Relaxed point defects in AgZn2AlO4 (I-42m)

Each is one defect in a periodic cell, named by the atoms that it adds and removes. Nearby atoms may have rearranged, and its site needn't be the most stable one. Unless it was free, the lattice is the bulk crystal's, which may come from another functional.

One O vacancy (Ag8Al8O31Zn16, charge +2), relaxed in r2SCAN:
63
Lattice="-9.6329 0 0 0 -9.6329 0 -4.8165 -4.8165 8.3551" pbc="T T T"
Al -7.234 -7.235 0.037
Ag -4.785 -4.788 0.028
Ag -0.016 -0.016 0
O -1.408 -8.157 1.075
O -3.379 -6.245 1.086
O -6.244 -3.379 1.082
O -1.419 -3.362 1.091
O -8.157 -1.408 1.075
O -3.357 -1.421 1.096
O -6.243 -8.19 1.153
O -8.184 -6.252 1.162
Zn -6.863 -9.854 1.824
Zn -9.851 -6.868 1.829
Zn -2.399 -9.597 2.043
Zn -9.599 -2.398 2.04
Zn -4.785 -7.19 2.125
Zn -7.188 -4.784 2.125
Zn -2.466 -4.756 2.065
Zn -4.758 -2.466 2.065
O -10.45 -10.45 2.952
O -3.838 -8.684 3.039
O -8.684 -3.837 3.037
O -5.739 -10.704 3.107
O -5.792 -5.793 3.102
O -10.703 -5.737 3.105
O -3.797 -3.797 3.144
Al -4.795 -9.652 4.156
Ag -7.281 -7.28 4.207
Ag -2.445 -7.245 4.176
Al -9.653 -4.792 4.156
Al -4.805 -4.806 4.189
Ag -7.243 -2.452 4.183
Ag -11.964 -11.962 4.262
Al -9.904 -9.904 4.476
O -5.831 -8.653 5.186
O -8.653 -5.829 5.186
O -8.651 -10.665 5.349
O -3.827 -10.611 5.28
O -3.837 -5.795 5.28
O -10.611 -3.825 5.279
O -5.791 -3.84 5.282
O -10.664 -8.653 5.351
Zn -4.833 -7.218 6.222
Zn -7.219 -4.832 6.225
Zn -4.814 -12.067 6.263
Zn -7.207 -9.618 6.278
Zn -9.621 -7.205 6.277
Zn -12.069 -4.812 6.26
Zn -9.651 -12.121 6.385
Zn -12.123 -9.651 6.385
O -6.251 -11.068 7.231
O -8.189 -8.185 7.23
O -11.074 -6.249 7.228
O -6.247 -6.247 7.215
O -8.197 -13.077 7.272
O -13.014 -13.013 7.279
O -11.066 -11.065 7.301
O -13.08 -8.196 7.271
Al -7.246 -12.036 8.321
Ag -4.856 -9.641 8.336
Al -12.04 -7.245 8.319
Al -7.209 -7.209 8.333
Ag -9.631 -4.869 8.326

One Zn vacancy (Ag8Al8O32Zn15, charge -2), relaxed in r2SCAN:
63
Lattice="-9.6329 0 0 0 -9.6329 0 -4.8165 -4.8165 8.3551" pbc="T T T"
Ag -9.6 -9.48 0.345
Ag -9.663 -4.969 0.346
O -1.643 -8.336 1.039
O -7.988 -6.109 1.038
O -1.443 -3.357 1.035
O -8.186 -1.455 1.04
O -6.18 -8.216 1.058
O -3.45 -6.225 1.056
O -6.229 -3.355 1.081
O -3.403 -1.462 1.08
Zn -7.168 -9.66 2.049
Zn -2.464 -4.779 2.046
Zn -2.439 -9.684 2.12
Zn -4.815 -7.218 2.119
Zn -7.196 -4.764 2.123
Zn -9.634 -2.405 2.051
Zn -4.818 -2.407 2.079
O -10.632 -10.676 3.115
O -5.756 -10.626 3.083
O -8.515 -8.874 3.133
O -3.861 -8.662 3.129
O -5.773 -5.781 3.128
O -10.75 -5.568 3.132
O -8.635 -3.767 3.115
O -3.874 -3.817 3.082
Ag -2.24 -7.253 3.836
Ag -7.384 -7.197 3.864
Ag -12.076 -12.076 4.247
Ag -7.188 -12.004 4.245
Al -9.617 -9.675 4.173
Al -4.845 -9.629 4.217
Al -9.649 -4.767 4.173
Al -4.787 -4.816 4.214
O -10.62 -8.685 5.248
O -8.645 -5.757 5.249
O -8.664 -10.62 5.331
O -3.874 -10.617 5.308
O -5.824 -8.625 5.268
O -3.806 -5.823 5.263
O -10.601 -3.825 5.332
O -5.756 -3.829 5.307
Zn -9.634 -7.22 6.158
Zn -12.052 -4.833 6.25
Zn -9.632 -12.039 6.267
Zn -12.06 -9.622 6.273
Zn -7.214 -9.615 6.252
Zn -4.816 -7.22 6.259
Zn -7.204 -4.82 6.272
Zn -4.817 -12.039 6.363
O -8.212 -13.01 7.199
O -11.055 -11.071 7.195
O -8.21 -8.163 7.211
O -11.056 -6.281 7.212
O -6.216 -6.212 7.249
O -12.989 -13.028 7.277
O -6.275 -11.051 7.277
O -13.05 -8.231 7.252
Ag -9.661 -9.599 8.274
Al -12.042 -7.256 8.303
Al -7.223 -7.189 8.3
Ag -9.606 -4.847 8.289
Al -7.265 -12.054 8.352
Al -12.001 -12.023 8.352

One Zn vacancy (Ag8Al8O32Zn15, charge -1, atomic moments summing to 1 μB), relaxed in r2SCAN:
63
Lattice="-9.6329 0 0 0 -9.6329 0 -4.8165 -4.8165 8.3551" pbc="T T T"
Al -7.197 -7.217 0.001
Al -2.44 -7.225 0.001
Ag -9.638 -9.498 0.41
Ag -9.631 -4.948 0.41
O -1.433 -3.369 1.027
O -8.198 -1.445 1.031
O -1.629 -8.308 1.078
O -6.184 -8.218 1.062
O -3.452 -6.22 1.056
O -8.005 -6.129 1.069
O -6.23 -3.357 1.077
O -3.401 -1.46 1.076
Zn -7.158 -9.677 2.045
Zn -2.473 -4.768 2.047
Zn -2.453 -9.696 2.121
Zn -4.815 -7.218 2.101
Zn -7.182 -4.753 2.125
Zn -9.633 -2.408 2.074
Zn -4.816 -2.409 2.077
O -10.635 -10.675 3.113
O -5.755 -10.624 3.083
O -8.533 -8.862 3.105
O -3.85 -8.653 3.14
O -5.784 -5.79 3.141
O -10.727 -5.584 3.103
O -8.63 -3.77 3.115
O -3.874 -3.819 3.084
Ag -2.263 -7.224 3.75
Ag -7.349 -7.239 3.784
Al -9.63 -9.665 4.172
Al -4.848 -9.624 4.218
Al -9.635 -4.779 4.173
Al -4.783 -4.819 4.217
Ag -12.078 -12.076 4.277
Ag -7.188 -11.998 4.269
O -10.644 -8.65 5.213
O -5.848 -8.597 5.24
O -8.618 -5.793 5.213
O -3.783 -5.847 5.236
O -8.673 -10.601 5.337
O -3.883 -10.605 5.318
O -10.593 -3.846 5.335
O -5.75 -3.838 5.315
Zn -9.634 -7.218 6.162
Zn -9.633 -12.042 6.27
Zn -12.056 -9.61 6.263
Zn -7.204 -9.619 6.264
Zn -4.812 -7.218 6.259
Zn -12.062 -4.83 6.261
Zn -7.207 -4.831 6.26
Zn -4.818 -12.04 6.359
O -8.191 -13.005 7.199
O -11.076 -11.077 7.194
O -8.197 -8.153 7.201
O -11.067 -6.29 7.206
O -13.023 -13.051 7.311
O -6.244 -11.026 7.311
O -13.079 -8.255 7.282
O -6.187 -6.189 7.279
Ag -9.66 -9.595 8.239
Al -12.048 -7.259 8.303
Al -7.216 -7.186 8.3
Ag -9.61 -4.845 8.263

One Al vacancy (Ag8Al7O32Zn16, charge -3), relaxed in r2SCAN:
63
Lattice="-9.6329 0 0 0 -9.6329 0 -4.8165 -4.8165 8.3551" pbc="T T T"
Al -7.267 -7.268 0.014
Al -2.371 -2.371 0.014
Ag -9.63 -9.637 0.205
O -6.227 -8.208 1.072
O -1.499 -8.138 1.09
O -8.204 -6.227 1.072
O -3.43 -6.205 1.074
O -6.207 -3.43 1.08
O -1.433 -3.415 1.07
O -8.139 -1.496 1.107
O -3.416 -1.437 1.072
Zn -7.26 -9.664 2.149
Zn -2.391 -9.596 2.133
Zn -9.675 -7.251 2.136
Zn -4.843 -7.215 2.067
Zn -7.216 -4.843 2.073
Zn -2.424 -4.795 2.074
Zn -9.603 -2.387 2.14
Zn -4.797 -2.422 2.079
O -10.675 -10.666 2.855
O -8.601 -8.587 2.876
O -5.759 -10.63 3.07
O -3.87 -8.621 3.075
O -10.647 -5.766 3.077
O -5.799 -5.801 3.095
O -8.637 -3.879 3.067
O -3.83 -3.831 3.102
Ag -11.91 -11.916 4.107
Ag -7.339 -7.343 4.114
Ag -7.338 -11.932 4.245
Al -4.816 -9.628 4.174
Al -9.639 -4.818 4.174
Al -4.813 -4.822 4.17
Ag -11.889 -7.379 4.265
O -3.826 -5.81 5.238
O -5.795 -3.839 5.247
O -3.872 -10.635 5.274
O -5.757 -8.63 5.282
O -8.633 -5.756 5.28
O -10.64 -3.874 5.277
O -8.597 -10.674 5.465
O -10.649 -8.62 5.515
Zn -9.675 -12.009 6.205
Zn -12.026 -9.668 6.22
Zn -7.258 -9.597 6.202
Zn -9.599 -7.241 6.217
Zn -4.841 -12.052 6.269
Zn -4.793 -7.208 6.276
Zn -12.058 -4.841 6.271
Zn -7.212 -4.791 6.275
O -8.136 -8.137 7.249
O -13.066 -13.063 7.268
O -8.207 -13.038 7.268
O -11.133 -11.132 7.254
O -6.227 -11.063 7.266
O -13.048 -8.197 7.282
O -11.071 -6.218 7.281
O -6.206 -6.202 7.272
Ag -9.634 -9.632 8.14
Al -7.265 -12.001 8.328
Al -12.007 -7.259 8.341
Ag -9.628 -4.814 8.349
Ag -4.82 -9.641 8.35

One interstitial O atom (Ag8Al8O33Zn16, charge -2), relaxed in r2SCAN:
65
Lattice="-9.6329 0 0 0 -9.6329 0 -4.8165 -4.8165 8.3551" pbc="T T T"
Al -7.229 -7.233 0.025
Al -2.409 -7.248 0.017
Ag -0.062 -4.895 0.047
Al -2.543 -2.544 0.012
Al -7.244 -2.413 0.021
Ag -4.886 -0.066 0.026
O -3.691 -3.695 0.818
O -1.22 -3.275 1.027
O -3.275 -1.225 1.029
O -6.236 -8.179 1.128
O -1.31 -8.161 1.059
O -8.172 -6.243 1.132
O -8.15 -1.316 1.069
O -3.352 -6.395 1.198
O -6.386 -3.36 1.199
Zn -2.34 -9.542 2.042
Zn -2.53 -4.714 2.019
Zn -4.705 -2.531 2.022
Zn -9.541 -2.34 2.045
Zn -7.174 -9.62 2.138
Zn -9.62 -7.182 2.132
Zn -4.806 -7.228 2.144
Zn -7.226 -4.809 2.149
O -5.692 -10.64 3.013
O -10.529 -10.528 3.022
O -10.637 -5.695 3.009
O -3.769 -8.65 3.133
O -8.601 -8.602 3.127
O -5.775 -5.779 3.135
O -8.649 -3.771 3.133
O -3.796 -3.803 3.446
Ag -2.292 -2.302 3.943
Ag -2.388 -7.097 4.133
Ag -7.094 -2.393 4.145
Al -4.741 -9.693 4.156
Al -9.604 -9.603 4.18
Al -9.692 -4.745 4.155
Ag -7.168 -7.178 4.328
Al -4.849 -4.853 4.321
O -8.674 -10.671 5.225
O -10.671 -8.676 5.227
O -5.732 -8.749 5.245
O -8.745 -5.741 5.239
O -3.813 -10.68 5.287
O -10.675 -3.823 5.29
O -3.897 -5.879 5.391
O -5.872 -3.901 5.393
Zn -7.231 -9.682 6.223
Zn -9.682 -7.234 6.221
Zn -9.621 -12.084 6.251
Zn -4.824 -12.077 6.263
Zn -12.083 -9.62 6.255
Zn -12.078 -4.828 6.264
Zn -4.908 -7.315 6.357
Zn -7.313 -4.912 6.351
O -8.039 -8.039 6.778
O -11.105 -11.106 7.215
O -6.283 -11.1 7.224
O -11.099 -6.287 7.227
O -13.02 -13.021 7.287
O -8.229 -13.036 7.284
O -13.035 -8.233 7.292
O -6.284 -6.283 7.301
Ag -9.77 -9.771 8.153
Ag -4.864 -4.882 8.25

One interstitial O atom (Ag8Al8O33Zn16, charge -1, atomic moments summing to 0.9 μB), loosely relaxed in r2SCAN:
65
Lattice="-9.6329 0 0 0 -9.6329 0 -4.8165 -4.8165 8.3551" pbc="T T T"
Al -7.221 -7.225 0.024
Ag -0.052 -4.878 0.043
Al -2.53 -2.531 0.03
Ag -4.87 -0.065 0.031
O -3.677 -3.681 0.887
O -6.233 -8.182 1.121
O -1.354 -8.146 1.068
O -3.429 -6.333 1.091
O -8.175 -6.241 1.126
O -6.328 -3.435 1.091
O -1.242 -3.289 1.055
O -8.14 -1.359 1.071
O -3.287 -1.249 1.062
Zn -7.191 -9.615 2.113
Zn -2.343 -9.549 2.057
Zn -9.615 -7.194 2.113
Zn -4.808 -7.234 2.143
Zn -7.23 -4.811 2.146
Zn -2.487 -4.722 2.07
Zn -4.72 -2.49 2.073
Zn -9.546 -2.345 2.057
O -5.716 -10.639 3.015
O -10.529 -10.53 3.025
O -10.64 -5.715 3.014
O -8.605 -8.607 3.122
O -3.782 -8.642 3.121
O -5.762 -5.767 3.111
O -8.64 -3.784 3.121
O -3.788 -3.788 3.432
Ag -11.916 -11.925 3.984
Al -4.756 -9.682 4.15
Al -9.681 -4.758 4.149
Ag -7.112 -12.027 4.159
Al -9.602 -9.605 4.184
Ag -12.02 -7.121 4.161
Ag -7.169 -7.178 4.313
Al -4.843 -4.846 4.308
O -8.677 -10.664 5.248
O -5.756 -8.728 5.23
O -8.724 -5.762 5.224
O -3.828 -10.669 5.28
O -10.66 -8.684 5.25
O -10.663 -3.834 5.284
O -3.893 -5.87 5.382
O -5.865 -3.898 5.384
Zn -9.634 -12.089 6.243
Zn -7.207 -9.69 6.2
Zn -12.088 -9.637 6.244
Zn -9.69 -7.209 6.196
Zn -4.821 -12.078 6.263
Zn -4.894 -7.306 6.336
Zn -7.304 -4.898 6.334
Zn -12.077 -4.823 6.262
O -8.123 -8.123 6.885
O -6.273 -11.093 7.222
O -11.093 -6.276 7.221
O -13.01 -13.012 7.282
O -8.234 -13.042 7.265
O -11.053 -11.055 7.269
O -13.038 -8.237 7.267
O -6.31 -6.312 7.279
Ag -9.704 -9.71 8.227
Al -7.237 -12.061 8.342
Al -12.058 -7.24 8.344
Ag -4.878 -4.886 8.269

One interstitial Ag atom (Ag9Al8O32Zn16, charge +1), loosely relaxed in r2SCAN:
65
Lattice="-9.6329 0 0 0 -9.6329 0 -4.8165 -4.8165 8.3551" pbc="T T T"
Ag -9.593 -9.619 0.021
Ag -4.78 -9.619 0.014
Al -2.417 -7.179 0.01
Ag -9.622 -4.799 0.021
Al -7.177 -2.419 0.025
Al -2.416 -2.42 0.01
O -6.199 -8.152 1.09
O -1.417 -8.185 1.051
O -8.143 -6.199 1.093
O -1.449 -3.4 1.113
O -3.4 -1.457 1.112
O -8.177 -1.425 1.077
Ag -4.782 -4.788 1.221
O -3.3 -6.292 1.257
O -6.284 -3.309 1.265
Zn -7.207 -9.61 2.02
Zn -2.392 -9.614 2.014
Zn -9.616 -7.207 2.003
Zn -9.613 -2.396 2.032
Zn -4.826 -7.304 2.211
Zn -7.303 -4.827 2.22
Zn -2.291 -4.771 2.237
Zn -4.77 -2.292 2.243
O -10.594 -10.587 2.973
O -8.637 -8.627 2.974
O -5.825 -10.526 3.104
O -3.772 -8.691 3.094
O -10.528 -5.83 3.097
O -8.691 -3.777 3.107
O -5.793 -5.795 3.229
O -3.802 -3.802 3.251
Al -9.617 -9.607 4.047
Ag -11.927 -11.94 4.185
Al -4.794 -9.607 4.186
Ag -7.281 -7.292 4.192
Ag -2.468 -7.124 4.183
Al -9.609 -4.809 4.188
Ag -7.114 -2.474 4.195
Al -4.802 -4.806 4.324
O -8.62 -10.612 5.124
O -10.611 -8.619 5.14
O -3.878 -10.641 5.266
O -5.709 -8.586 5.28
O -8.587 -5.727 5.279
O -10.643 -3.895 5.27
O -3.822 -5.787 5.396
O -5.78 -3.831 5.4
Zn -9.592 -12.132 6.137
Zn -7.105 -9.642 6.145
Zn -12.126 -9.591 6.157
Zn -9.645 -7.111 6.162
Zn -4.802 -12.023 6.344
Zn -4.798 -7.205 6.371
Zn -12.027 -4.807 6.354
Zn -7.207 -4.807 6.364
O -11.109 -11.115 7.103
Ag -9.606 -9.627 7.143
O -8.117 -8.123 7.117
O -13.002 -12.998 7.302
O -8.216 -12.962 7.264
O -6.264 -11.015 7.265
O -12.963 -8.218 7.282
O -11.016 -6.263 7.281
O -6.229 -6.23 7.33
Al -11.999 -12.001 8.345

One interstitial Ag atom (Ag9Al8O32Zn16, charge +2, atomic moments summing to 1 μB), loosely relaxed in r2SCAN:
65
Lattice="-9.6329 0 0 0 -9.6329 0 -4.8165 -4.8165 8.3551" pbc="T T T"
Ag -4.785 -9.617 0.019
Al -7.171 -7.175 0.01
Al -2.417 -7.179 0.003
Ag -9.614 -4.802 0.022
Al -7.179 -2.419 0.013
Al -2.424 -2.429 0.017
O -1.418 -8.183 1.05
O -6.193 -8.153 1.102
O -8.142 -6.196 1.104
O -1.447 -3.406 1.109
O -3.402 -1.457 1.109
O -8.181 -1.421 1.06
O -3.328 -6.265 1.235
Ag -4.794 -4.796 1.207
O -6.262 -3.33 1.244
Zn -7.214 -9.61 2.02
Zn -2.384 -9.624 2.016
Zn -9.609 -7.215 2.013
Zn -9.622 -2.388 2.023
Zn -4.821 -7.332 2.226
Zn -7.332 -4.822 2.232
Zn -2.263 -4.776 2.237
Zn -4.773 -2.263 2.242
O -10.595 -10.594 2.993
O -8.635 -8.632 2.993
O -5.841 -10.531 3.118
O -3.759 -8.699 3.103
O -10.525 -5.84 3.106
O -8.693 -3.757 3.118
O -5.78 -5.778 3.184
O -3.819 -3.818 3.191
Al -9.617 -9.611 4.062
Ag -11.955 -11.965 4.173
Al -4.794 -9.612 4.187
Ag -7.262 -7.272 4.176
Ag -2.448 -7.148 4.198
Al -9.612 -4.804 4.189
Ag -7.148 -2.445 4.214
Al -4.799 -4.802 4.308
O -8.633 -10.594 5.184
O -10.595 -8.635 5.189
O -3.877 -10.654 5.262
O -5.706 -8.575 5.269
O -8.577 -5.723 5.269
O -10.653 -3.89 5.265
O -3.819 -5.781 5.382
O -5.779 -3.822 5.38
Zn -9.592 -12.157 6.143
Zn -12.148 -9.588 6.148
Zn -7.069 -9.64 6.146
Zn -9.647 -7.083 6.153
Zn -4.8 -12.027 6.349
Zn -4.79 -7.202 6.363
Zn -12.026 -4.808 6.355
Zn -7.201 -4.802 6.355
O -11.077 -11.084 7.129
O -8.147 -8.153 7.133
Ag -9.6 -9.632 7.161
O -12.984 -12.985 7.313
O -8.215 -12.967 7.265
O -6.259 -11.014 7.268
O -12.965 -8.219 7.277
O -11.012 -6.261 7.279
O -6.245 -6.247 7.323
Ag -14.426 -4.799 8.326

One interstitial Zn atom (Ag8Al8O32Zn17, charge +2), loosely relaxed in r2SCAN:
65
Lattice="-9.6329 0 0 0 -9.6329 0 -4.8165 -4.8165 8.3551" pbc="T T T"
Al -7.23 -7.24 0.018
Al -2.454 -7.178 0.022
Al -7.168 -2.463 0.022
Al -2.391 -2.402 0.015
Ag -9.623 -9.647 0.106
O -6.248 -8.217 1.108
O -1.472 -8.159 1.105
O -8.2 -6.259 1.113
O -1.414 -3.385 1.105
O -8.145 -1.487 1.111
O -3.374 -1.433 1.109
O -3.437 -6.198 1.173
O -6.186 -3.45 1.171
Zn -4.812 -4.825 1.439
Zn -7.25 -9.644 2.078
Zn -2.367 -9.639 2.068
Zn -9.629 -7.262 2.072
Zn -9.622 -2.381 2.078
Zn -4.819 -7.43 2.157
Zn -7.417 -4.827 2.163
Zn -2.205 -4.813 2.152
Zn -4.807 -2.216 2.158
O -5.75 -5.761 3.004
O -3.87 -3.88 3
O -10.609 -10.619 3.071
O -5.844 -10.563 3.131
O -8.647 -8.657 3.069
O -3.781 -8.725 3.122
O -10.543 -5.846 3.122
O -8.702 -3.785 3.132
Al -9.632 -9.634 4.148
Al -4.81 -9.641 4.214
Ag -12.058 -7.206 4.208
Ag -7.216 -7.233 4.174
Al -9.626 -4.819 4.215
Al -4.805 -4.823 4.227
Ag -12.032 -2.416 4.181
Ag -7.2 -12.063 4.283
O -3.874 -10.676 5.283
O -8.659 -10.605 5.269
O -10.606 -8.66 5.261
O -5.741 -8.602 5.282
O -8.59 -5.759 5.279
O -3.832 -5.797 5.302
O -10.662 -3.891 5.287
O -5.777 -3.853 5.305
Zn -9.626 -12.139 6.199
Zn -12.13 -9.629 6.193
Zn -7.125 -9.633 6.198
Zn -9.634 -7.136 6.191
Zn -4.83 -12.067 6.344
Zn -4.787 -7.206 6.337
Zn -12.059 -4.843 6.345
Zn -7.196 -4.804 6.336
O -11.093 -11.102 7.226
O -8.164 -8.172 7.226
O -13.031 -13.04 7.301
O -8.217 -12.994 7.277
O -6.274 -11.043 7.278
O -12.984 -8.229 7.28
O -11.034 -6.282 7.28
O -6.224 -6.236 7.295
Ag -9.632 -9.631 7.418
Ag -14.439 -9.643 8.343
Ag -9.623 -4.822 8.343

One interstitial Al atom (Ag8Al9O32Zn16, charge +3), loosely relaxed in r2SCAN:
65
Lattice="-9.6329 0 0 0 -9.6329 0 -4.8165 -4.8165 8.3551" pbc="T T T"
Al -7.256 -7.268 0.001
Al -2.499 -7.133 0.035
Al -7.126 -2.504 0.028
Al -2.364 -2.374 -0.001
Ag -9.626 -9.638 0.152
O -6.281 -8.252 1.092
O -1.529 -8.103 1.134
O -8.23 -6.293 1.097
O -3.555 -6.084 1.136
O -6.074 -3.566 1.132
O -1.384 -3.353 1.089
O -8.092 -1.541 1.132
O -3.342 -1.404 1.096
Al -4.812 -4.827 1.564
Zn -7.274 -9.659 2.091
Zn -2.35 -9.622 2.083
Zn -4.848 -7.527 2.126
Zn -9.643 -7.284 2.085
Zn -7.511 -4.845 2.117
Zn -2.113 -4.777 2.133
Zn -9.61 -2.358 2.088
Zn -4.777 -2.126 2.134
O -5.711 -5.724 2.857
O -3.912 -3.922 2.854
O -10.611 -10.619 3.09
O -5.845 -10.566 3.141
O -8.646 -8.656 3.09
O -3.785 -8.726 3.134
O -10.541 -5.844 3.13
O -8.7 -3.783 3.138
Ag -12.041 -12.06 4.213
Al -9.631 -9.635 4.172
Al -4.814 -9.643 4.231
Ag -12.025 -7.236 4.222
Ag -7.2 -7.22 4.197
Al -9.619 -4.818 4.228
Al -4.809 -4.826 4.201
Ag -7.229 -12.036 4.307
O -3.829 -5.802 5.25
O -3.877 -10.693 5.284
O -8.668 -10.596 5.306
O -10.596 -8.67 5.298
O -5.738 -8.586 5.286
O -8.57 -5.755 5.282
O -10.675 -3.894 5.285
O -5.781 -3.849 5.255
Zn -9.643 -12.138 6.206
Zn -12.126 -9.65 6.198
Zn -7.125 -9.619 6.204
Zn -9.616 -7.137 6.194
Zn -4.861 -12.073 6.349
Zn -4.758 -7.198 6.344
Zn -12.064 -4.873 6.343
Zn -7.191 -4.77 6.347
O -13.055 -13.067 7.282
O -8.232 -12.974 7.293
O -11.092 -11.102 7.258
O -6.291 -11.031 7.293
O -12.964 -8.243 7.288
O -8.162 -8.17 7.254
O -11.021 -6.3 7.287
O -6.197 -6.208 7.282
Ag -9.631 -9.636 7.475
Ag -4.805 -9.641 8.316
Ag -9.623 -4.826 8.318

O in place of one Ag atom (Ag7Al8O33Zn16, charge -1), loosely relaxed in r2SCAN:
64
Lattice="-9.6329 0 0 0 -9.6329 0 -4.8165 -4.8165 8.3551" pbc="T T T"
Ag -4.781 -9.64 0.033
Al -7.238 -7.216 0.014
Al -2.407 -7.16 0.05
Ag -4.828 -4.841 0.037
Al -7.219 -2.413 0.006
Al -2.391 -2.337 0.01
Ag -9.639 -4.774 0.072
O -8.212 -1.414 1.035
O -6.23 -8.172 1.105
O -1.441 -8.163 1.104
O -8.191 -6.224 1.12
O -6.272 -3.406 1.12
O -1.43 -3.332 1.122
O -3.371 -6.191 1.173
O -3.439 -1.476 1.166
Zn -7.269 -9.634 1.991
Zn -2.361 -9.633 1.994
Zn -9.641 -7.243 2.036
Zn -9.6 -2.328 2.035
Zn -4.818 -7.207 2.118
Zn -7.235 -4.814 2.14
Zn -2.381 -4.759 2.138
Zn -4.852 -2.447 2.106
O -5.839 -10.621 3.035
O -3.842 -8.693 3.043
O -10.599 -10.58 3.083
O -8.631 -8.63 3.059
O -10.579 -5.777 3.104
O -5.801 -5.795 3.135
O -8.672 -3.803 3.095
O -3.85 -3.829 3.115
Al -4.817 -9.697 4.121
Ag -2.394 -7.27 4.089
Ag -7.226 -12.029 4.203
Al -9.606 -9.598 4.155
Al -9.629 -4.785 4.21
Al -4.812 -4.81 4.216
Ag -11.988 -2.408 4.159
Ag -7.266 -7.234 4.253
O -3.843 -10.652 5.25
O -5.754 -8.707 5.226
O -3.75 -5.771 5.241
O -8.638 -10.557 5.279
O -10.584 -8.63 5.262
O -8.629 -5.715 5.342
O -10.611 -3.828 5.32
O -5.786 -3.824 5.302
Zn -4.517 -7.369 6.07
Zn -12.006 -9.684 6.202
Zn -9.656 -11.974 6.25
Zn -7.213 -9.559 6.296
Zn -9.619 -7.201 6.284
Zn -7.276 -4.621 6.318
Zn -4.805 -12.062 6.357
Zn -12.071 -4.774 6.367
O -6.164 -6.762 6.882
O -13.035 -13.012 7.312
O -8.285 -12.88 7.323
O -11.077 -11.051 7.269
O -6.254 -11.019 7.274
O -12.92 -8.288 7.256
O -8.254 -8.184 7.333
O -11.058 -6.247 7.263
O -6.322 -5.556 7.832

O in place of one Ag atom (Ag7Al8O33Zn16, charge -3), loosely relaxed in r2SCAN:
64
Lattice="-9.6329 0 0 0 -9.6329 0 -4.8165 -4.8165 8.3551" pbc="T T T"
Al -2.398 -2.421 0.005
Ag -4.77 -4.751 0.089
Al -7.336 -2.22 0.125
O -1.418 -8.19 0.986
O -6.233 -8.043 1.007
O -6.211 -3.403 1.043
O -3.412 -1.429 1.05
O -8.222 -6.168 1.109
O -3.351 -6.221 1.079
O -1.511 -3.445 1.145
Zn -7.426 -9.64 1.766
O -8.063 -1.952 1.843
Zn -2.396 -9.593 1.942
Zn -9.688 -7.215 1.995
Zn -4.845 -7.146 2.031
Zn -7.291 -4.674 2.121
Zn -4.873 -2.346 2.064
Zn -2.449 -4.845 2.188
Zn -9.783 -2.561 2.24
O -5.773 -10.423 2.928
O -8.721 -8.661 2.979
O -3.792 -8.546 2.976
O -10.749 -10.629 3.066
O -5.814 -5.735 3.075
O -3.868 -3.776 3.119
O -10.714 -5.913 3.177
O -8.805 -4.041 3.217
Ag -7.128 -2.465 3.944
Ag -7.281 -7.244 4.028
Al -9.657 -9.683 4.065
Al -4.81 -9.498 4.057
Al -4.865 -4.761 4.195
Al -9.731 -4.981 4.33
Ag -12.01 -12.083 4.37
Ag -12.145 -7.261 4.423
O -8.655 -10.657 5.155
O -3.853 -10.472 5.171
O -10.586 -8.717 5.201
O -5.769 -8.551 5.21
O -8.619 -5.889 5.345
O -3.896 -5.729 5.286
O -5.88 -3.792 5.268
O -10.67 -3.965 5.433
Zn -7.207 -9.632 6.084
Zn -9.678 -12.022 6.226
Zn -4.887 -11.927 6.176
Zn -12.085 -9.519 6.278
Zn -9.529 -7.413 6.278
Zn -4.827 -7.115 6.38
Zn -7.233 -4.826 6.353
Zn -12.204 -4.81 6.572
O -13.025 -12.645 7.055
O -6.319 -11.015 7.182
O -11.015 -10.916 7.232
O -8.068 -8.301 7.238
O -10.883 -6.547 7.233
O -8.26 -12.995 7.251
O -6.262 -6.21 7.323
O -13.079 -8.154 7.354
Al -7.235 -12.024 8.306
Al -12.067 -11.896 8.286
Ag -4.872 -9.636 8.317
O -12.799 -5.358 8.298
Ag -9.823 -4.852 8.273

O in place of one Ag atom (Ag7Al8O33Zn16, charge -2, atomic moments summing to 0.9 μB), loosely relaxed in r2SCAN:
64
Lattice="-9.6329 0 0 0 -9.6329 0 -4.8165 -4.8165 8.3551" pbc="T T T"
O -8.036 -0.593 0.019
Ag -4.8 -4.74 0.07
Al -7.306 -2.249 0.103
O -1.427 -8.19 0.998
O -6.236 -8.061 1.024
O -3.412 -1.427 1.048
O -8.225 -6.186 1.095
O -3.373 -6.221 1.07
O -6.244 -3.383 1.084
O -1.509 -3.438 1.115
Zn -7.376 -9.568 1.808
O -8.1 -1.854 1.816
Zn -2.401 -9.59 1.949
Zn -9.695 -7.222 1.999
Zn -4.831 -7.16 2.052
Zn -7.269 -4.767 2.104
Zn -4.829 -2.361 2.064
Zn -2.45 -4.845 2.158
Zn -9.839 -2.535 2.231
O -5.792 -10.494 2.998
O -8.718 -8.649 2.992
O -3.816 -8.585 2.994
O -10.746 -10.612 3.072
O -10.681 -5.869 3.146
O -5.806 -5.752 3.087
O -3.859 -3.791 3.107
O -8.767 -3.981 3.195
Ag -7.179 -2.476 3.823
Al -9.663 -9.663 4.082
Al -4.807 -9.537 4.1
Ag -7.267 -7.265 4.082
Al -4.852 -4.764 4.198
Al -9.713 -4.94 4.308
Ag -12.002 -12.092 4.354
Ag -12.144 -7.229 4.367
O -8.653 -10.656 5.147
O -3.845 -10.514 5.208
O -10.602 -8.691 5.208
O -5.762 -8.577 5.24
O -5.89 -3.758 5.221
O -8.615 -5.859 5.323
O -3.889 -5.718 5.313
O -10.664 -3.956 5.425
Zn -7.224 -9.639 6.112
Zn -9.669 -12.014 6.224
Zn -4.867 -11.973 6.204
Zn -12.083 -9.527 6.276
Zn -9.551 -7.361 6.252
Zn -7.212 -4.809 6.331
Zn -4.833 -7.126 6.375
Zn -12.18 -4.844 6.593
O -13.016 -12.742 7.097
O -8.252 -12.992 7.238
O -6.309 -11.029 7.182
O -11.023 -10.931 7.234
O -8.112 -8.28 7.228
O -10.91 -6.469 7.228
O -6.266 -6.205 7.304
O -13.065 -8.151 7.352
Al -7.237 -12.025 8.308
Al -12.061 -11.916 8.287
Ag -4.871 -9.642 8.293
Al -7.225 -7.229 8.337
Ag -9.766 -4.825 8.284
